Relaxed structures: Pm-3m SrZrO3(100) on R-3m NiCl2(0001)

3 cells of SrZrO3(100) on 5 of NiCl2(0001), with [011] along [01-10]; the film is strained by +1.9% and −1.9% in the plane and +0.2% along its normal. The learned potential PET-MAD placed the film on the substrate, for up to three pairs of terminations. DFT then relaxed up to 6 Å on each side of the interface, with the rest of the substrate held and the rest of the film rigid, and the same atoms of each slab alone.

The interface (40 Cl, 20 Ni, 45 O, 15 Sr and 15 Zr atoms), relaxed in r2SCAN+rVV10:
135
Lattice="0 5.9685 0 -8.6148 -2.9843 0 0 0 56" pbc="T T F"
Cl -5.169 -0.995 7.47
Cl -6.892 1.99 7.47
Cl -3.446 1.99 7.47
Cl 0 1.989 7.47
Cl -1.723 4.974 7.47
Ni -6.892 0 8.789
Ni -3.446 0 8.789
Ni 0 0 8.789
Ni -5.169 2.984 8.789
Ni -1.723 2.984 8.789
Cl -6.892 -1.99 10.108
Cl -5.169 0.995 10.108
Cl -1.723 0.995 10.108
Cl -3.446 3.979 10.108
Cl 0 3.979 10.108
Cl -6.892 0 13.168
Cl -3.446 0 13.168
Cl 0 0 13.168
Cl -5.169 2.984 13.168
Cl -1.723 2.984 13.168
Ni -6.892 -1.99 14.487
Ni -5.169 0.995 14.487
Ni -1.723 0.995 14.487
Ni -3.446 3.979 14.487
Ni 0 3.979 14.487
Cl -5.169 -0.995 15.806
Cl -6.892 1.99 15.806
Cl -3.446 1.99 15.806
Cl 0 1.99 15.806
Cl -1.723 4.974 15.806
Cl -6.892 -1.99 18.867
Cl -5.169 0.995 18.867
Cl -1.723 0.995 18.867
Cl -3.446 3.979 18.867
Cl 0 3.979 18.867
Ni -5.169 -0.995 20.186
Ni -6.892 1.99 20.186
Ni -3.446 1.99 20.186
Ni 0 1.99 20.186
Ni -1.723 4.974 20.186
Cl -6.892 0 21.504
Cl -3.446 0 21.504
Cl 0 0 21.504
Cl -5.169 2.984 21.504
Cl -1.723 2.984 21.504
Cl -5.17 -1.002 24.585
Cl -6.887 1.994 24.581
Cl -3.453 1.986 24.585
Cl -0.002 2 24.575
Cl -1.728 4.97 24.573
Ni -6.894 0.003 25.888
Ni -3.445 -0.005 25.899
Ni -0.005 0.003 25.877
Ni -5.172 2.983 25.911
Ni -1.724 2.985 25.893
Cl -6.896 -1.979 27.233
Cl -5.17 0.979 27.24
Cl -1.736 0.99 27.217
Cl -3.445 3.964 27.238
Cl -0.003 4.004 27.236
O -0.473 2.175 29.982
O -3.174 -0.161 30.114
O -5.449 2.871 30.066
Sr -5.74 -0.64 30.178
Sr -3.012 2.378 30.22
Sr -0.389 5.694 30.287
O -7.191 0.924 31.685
O -1.692 3.996 31.931
O -7.501 -2.09 31.962
Zr -5.899 2.583 32.027
Zr -0.151 2.556 31.954
Zr -3.087 -0.372 32.151
O -4.754 -1.586 32.331
O -1.548 1.01 32.309
O -4.268 1.354 32.355
O -6.138 2.455 34.134
Sr -2.947 2.701 34.148
O -0.055 2.698 34.093
O -2.887 -0.604 34.192
Sr -5.96 -0.268 34.21
Sr -0.164 5.646 34.218
O -7.337 -1.887 36.204
Zr -3.03 -0.395 36.204
O -7.337 1.097 36.204
O -4.465 1.097 36.204
O -1.594 1.097 36.204
Zr -5.901 2.589 36.204
Zr -0.158 2.589 36.204
O -4.465 4.081 36.204
O -1.594 4.081 36.204
Sr -5.901 -0.395 38.279
O -3.03 -0.395 38.279
O -5.901 2.589 38.279
Sr -3.03 2.589 38.279
O -0.158 2.589 38.279
Sr -0.158 5.574 38.279
O -7.337 -1.887 40.354
Zr -3.03 -0.395 40.354
O -7.337 1.097 40.354
O -4.465 1.097 40.354
O -1.594 1.097 40.354
Zr -5.901 2.589 40.354
Zr -0.158 2.589 40.354
O -4.465 4.081 40.354
O -1.594 4.081 40.354
Sr -5.901 -0.395 42.429
O -3.03 -0.395 42.429
O -5.901 2.589 42.429
Sr -3.03 2.589 42.429
O -0.158 2.589 42.429
Sr -0.158 5.574 42.429
O -7.331 -1.885 44.475
Zr -3.03 -0.396 44.475
O -7.329 1.09 44.481
O -4.459 1.099 44.475
O -1.586 1.09 44.481
Zr -5.902 2.588 44.475
Zr -0.158 2.588 44.475
O -4.457 4.074 44.481
O -1.588 4.084 44.475
O -3.024 -0.398 46.568
O -5.896 2.586 46.568
O -0.153 2.586 46.568
Sr -5.907 -0.395 46.687
Sr -3.036 2.589 46.687
Sr -0.164 5.573 46.687
O -7.334 -1.892 48.504
Zr -3.031 -0.399 48.522
O -7.333 1.091 48.511
O -4.462 1.093 48.504
O -1.59 1.091 48.511
Zr -5.903 2.585 48.522
Zr -0.16 2.585 48.522
O -4.462 4.075 48.511
O -1.591 4.077 48.504

The strained slab of Pm-3m SrZrO3(100) alone (45 O, 15 Sr and 15 Zr atoms), relaxed in r2SCAN+rVV10:
75
Lattice="0 5.9685 0 -8.6148 -2.9843 0 0 0 32" pbc="T T F"
O -0.479 2.176 6.727
O -5.454 2.867 6.809
O -3.176 -0.18 6.861
Sr -5.747 -0.655 6.986
Sr -3.014 2.367 6.993
Sr -0.369 5.7 7.088
O -7.228 0.967 8.436
O -7.442 -2.031 8.691
Zr -0.156 2.556 8.703
O -1.718 3.959 8.695
Zr -5.89 2.579 8.78
Zr -3.079 -0.384 8.901
O -1.501 0.956 9.047
O -4.739 -1.597 9.095
O -4.25 1.355 9.086
O -0.062 2.675 10.845
O -2.889 -0.593 10.946
O -6.133 2.454 10.884
Sr -2.955 2.7 10.914
Sr -5.964 -0.297 10.982
Sr -0.168 5.648 10.996
O -7.34 -1.894 12.96
Zr -3.033 -0.402 12.96
O -7.34 1.09 12.96
O -4.469 1.09 12.96
O -1.597 1.09 12.96
Zr -5.905 2.582 12.96
Zr -0.161 2.582 12.96
O -4.469 4.075 12.96
O -1.597 4.075 12.96
Sr -5.905 -0.402 15.035
O -3.033 -0.402 15.035
O -5.905 2.582 15.035
Sr -3.033 2.582 15.035
O -0.161 2.582 15.035
Sr -0.161 5.567 15.035
O -7.34 -1.894 17.11
Zr -3.033 -0.402 17.11
O -7.34 1.09 17.11
O -4.469 1.09 17.11
O -1.597 1.09 17.11
Zr -5.905 2.582 17.11
Zr -0.161 2.582 17.11
O -4.469 4.075 17.11
O -1.597 4.075 17.11
Sr -5.905 -0.402 19.185
O -3.033 -0.402 19.185
O -5.905 2.582 19.185
Sr -3.033 2.582 19.185
O -0.161 2.582 19.185
Sr -0.161 5.567 19.185
O -7.334 -1.892 21.231
Zr -3.033 -0.403 21.231
O -7.332 1.083 21.237
O -4.463 1.093 21.231
O -1.589 1.083 21.237
Zr -5.905 2.581 21.231
Zr -0.162 2.581 21.231
O -4.461 4.068 21.237
O -1.591 4.077 21.231
O -3.028 -0.405 23.323
O -5.899 2.579 23.323
O -0.156 2.579 23.323
Sr -5.911 -0.402 23.442
Sr -3.039 2.582 23.442
Sr -0.167 5.566 23.442
O -7.337 -1.898 25.259
Zr -3.034 -0.406 25.277
O -7.337 1.084 25.267
O -4.465 1.086 25.259
O -1.593 1.084 25.267
Zr -5.906 2.578 25.277
Zr -0.163 2.578 25.277
O -4.465 4.069 25.267
O -1.594 4.07 25.259

The interface (40 Cl, 20 Ni, 45 O, 15 Sr and 15 Zr atoms), relaxed in r2SCAN+rVV10:
135
Lattice="0 5.9685 0 -8.6148 -2.9843 0 0 0 56" pbc="T T F"
Cl -5.169 -0.995 7.398
Cl -6.892 1.99 7.398
Cl -3.446 1.99 7.398
Cl 0 1.989 7.398
Cl -1.723 4.974 7.398
Ni -6.892 0 8.717
Ni -3.446 0 8.717
Ni 0 0 8.717
Ni -5.169 2.984 8.717
Ni -1.723 2.984 8.717
Cl -6.892 -1.99 10.036
Cl -5.169 0.995 10.036
Cl -1.723 0.995 10.036
Cl -3.446 3.979 10.036
Cl 0 3.979 10.036
Cl -6.892 0 13.096
Cl -3.446 0 13.096
Cl 0 0 13.096
Cl -5.169 2.984 13.096
Cl -1.723 2.984 13.096
Ni -6.892 -1.99 14.415
Ni -5.169 0.995 14.415
Ni -1.723 0.995 14.415
Ni -3.446 3.979 14.415
Ni 0 3.979 14.415
Cl -5.169 -0.995 15.734
Cl -6.892 1.99 15.734
Cl -3.446 1.99 15.734
Cl 0 1.99 15.734
Cl -1.723 4.974 15.734
Cl -6.892 -1.99 18.794
Cl -5.169 0.995 18.794
Cl -1.723 0.995 18.794
Cl -3.446 3.979 18.794
Cl 0 3.979 18.794
Ni -5.169 -0.995 20.113
Ni -6.892 1.99 20.113
Ni -3.446 1.99 20.113
Ni 0 1.99 20.113
Ni -1.723 4.974 20.113
Cl -6.892 0 21.432
Cl -3.446 0 21.432
Cl 0 0 21.432
Cl -5.169 2.984 21.432
Cl -1.723 2.984 21.432
Cl -8.612 -0.999 24.482
Cl -5.165 -0.994 24.535
Cl -6.885 1.983 24.5
Cl -3.454 1.991 24.511
Cl -1.73 4.971 24.488
Ni -6.917 -0.001 25.826
Ni -3.422 0.004 25.827
Ni -5.175 2.983 25.826
Ni -1.706 2.979 25.81
Ni -0.009 5.958 25.804
Cl -6.919 -1.994 27.143
Cl -8.614 0.998 27.137
Cl -1.718 1.006 27.135
Cl -5.172 1.005 27.157
Cl -3.417 3.983 27.163
O -6.813 -0.369 29.881
O -0.981 5.545 30.011
Zr -8.188 -1.89 30.078
O -3.881 -0.39 30.085
Zr -5.35 1.057 30.119
O -1.067 2.555 30.125
Zr -2.454 4.085 30.098
O -6.746 2.594 30.287
O -3.909 2.577 30.34
Sr -8.207 1.051 31.933
Sr -2.456 1.097 31.936
O -8.203 -1.755 32.046
Sr -5.301 4.054 31.999
O -5.474 0.779 32.067
O -2.347 4.249 32.054
O -3.892 2.543 33.867
Zr -8.205 -1.893 34.14
Zr -5.356 1.095 34.124
O -6.554 2.829 34.098
Zr -2.444 4.031 34.127
O -0.8 5.324 34.148
O -3.939 -0.462 34.21
O -7.028 -0.148 34.225
O -1.254 2.318 34.173
O -8.203 -1.902 36.181
Sr -8.203 1.083 36.181
O -5.331 1.083 36.181
Sr -2.46 1.083 36.181
Sr -5.331 4.067 36.181
O -2.46 4.067 36.181
Zr -8.203 -1.902 38.256
O -6.767 -0.409 38.256
O -3.896 -0.409 38.256
Zr -5.331 1.083 38.256
O -6.767 2.575 38.256
O -3.896 2.575 38.256
O -1.024 2.575 38.256
Zr -2.46 4.067 38.256
O -1.024 5.559 38.256
O -8.203 -1.902 40.331
Sr -8.203 1.083 40.331
O -5.331 1.083 40.331
Sr -2.46 1.083 40.331
Sr -5.331 4.067 40.331
O -2.46 4.067 40.331
Zr -8.203 -1.902 42.406
O -6.767 -0.409 42.406
O -3.896 -0.409 42.406
Zr -5.331 1.083 42.406
O -6.767 2.575 42.406
O -3.896 2.575 42.406
O -1.024 2.575 42.406
Zr -2.46 4.067 42.406
O -1.024 5.559 42.406
Sr -5.309 -1.701 44.417
Sr -8.18 1.283 44.417
Sr -2.437 1.283 44.417
O -8.221 -2.034 44.465
O -5.349 0.95 44.465
O -2.478 3.934 44.465
O -6.703 -0.514 46.506
O -3.92 -0.492 46.531
O -6.791 2.493 46.531
O -3.831 2.471 46.506
O -1.048 2.493 46.531
O -0.96 5.455 46.506
Zr -8.179 -1.887 46.576
Zr -5.307 1.097 46.576
Zr -2.436 4.082 46.576
Sr -5.243 -1.673 48.349
Sr -8.115 1.311 48.349
Sr -2.372 1.311 48.349
O -8.3 -2.136 48.605
O -5.428 0.848 48.605
O -2.557 3.833 48.605

The strained slab of Pm-3m SrZrO3(100) alone (45 O, 15 Sr and 15 Zr atoms), relaxed in r2SCAN+rVV10:
75
Lattice="0 5.9685 0 -8.6148 -2.9843 0 0 0 32" pbc="T T F"
O -3.949 -0.448 6.573
O -0.997 5.537 6.608
Zr -8.23 -1.934 6.941
Zr -5.289 1.064 6.93
Zr -2.467 4.14 6.89
O -6.73 2.564 7.012
O -6.801 -0.42 7.093
O -3.871 2.58 7.081
O -1.035 2.589 7.12
Sr -8.22 1.088 8.729
Sr -5.313 4.118 8.731
Sr -2.436 1.171 8.821
O -2.51 4.463 8.839
O -8.379 -2.203 8.871
O -5.118 0.853 8.867
O -1.025 2.62 10.717
Zr -8.207 -1.872 10.921
O -6.965 -0.195 10.86
Zr -5.323 1.076 10.928
O -3.711 2.376 10.877
O -6.581 2.775 10.871
Zr -2.477 4.09 10.932
O -4.133 -0.651 11.077
O -1.076 -0.352 11.122
O -8.203 -1.9 12.976
Sr -8.203 1.085 12.976
O -5.332 1.085 12.976
Sr -2.46 1.085 12.976
Sr -5.332 4.069 12.976
O -2.46 4.069 12.976
Zr -8.203 -1.9 15.051
O -6.767 -0.408 15.051
O -3.896 -0.408 15.051
Zr -5.332 1.085 15.051
O -6.767 2.577 15.051
O -3.896 2.577 15.051
O -1.024 2.577 15.051
Zr -2.46 4.069 15.051
O -1.024 5.561 15.051
O -8.203 -1.9 17.126
Sr -8.203 1.085 17.126
O -5.332 1.085 17.126
Sr -2.46 1.085 17.126
Sr -5.332 4.069 17.126
O -2.46 4.069 17.126
Zr -8.203 -1.9 19.201
O -6.767 -0.408 19.201
O -3.896 -0.408 19.201
Zr -5.332 1.085 19.201
O -6.767 2.577 19.201
O -3.896 2.577 19.201
O -1.024 2.577 19.201
Zr -2.46 4.069 19.201
O -1.024 5.561 19.201
Sr -5.309 -1.699 21.212
Sr -8.181 1.285 21.212
Sr -2.438 1.285 21.212
O -8.221 -2.032 21.261
O -5.35 0.952 21.261
O -2.478 3.936 21.261
O -6.703 -0.512 23.301
O -3.92 -0.49 23.326
O -6.792 2.494 23.326
O -3.832 2.472 23.301
O -1.048 2.494 23.326
O -0.96 5.457 23.301
Zr -8.179 -1.885 23.372
Zr -5.308 1.099 23.372
Zr -2.436 4.083 23.372
Sr -5.244 -1.671 25.144
Sr -8.115 1.313 25.144
Sr -2.372 1.313 25.144
O -8.3 -2.134 25.4
O -5.428 0.85 25.4
O -2.557 3.834 25.4
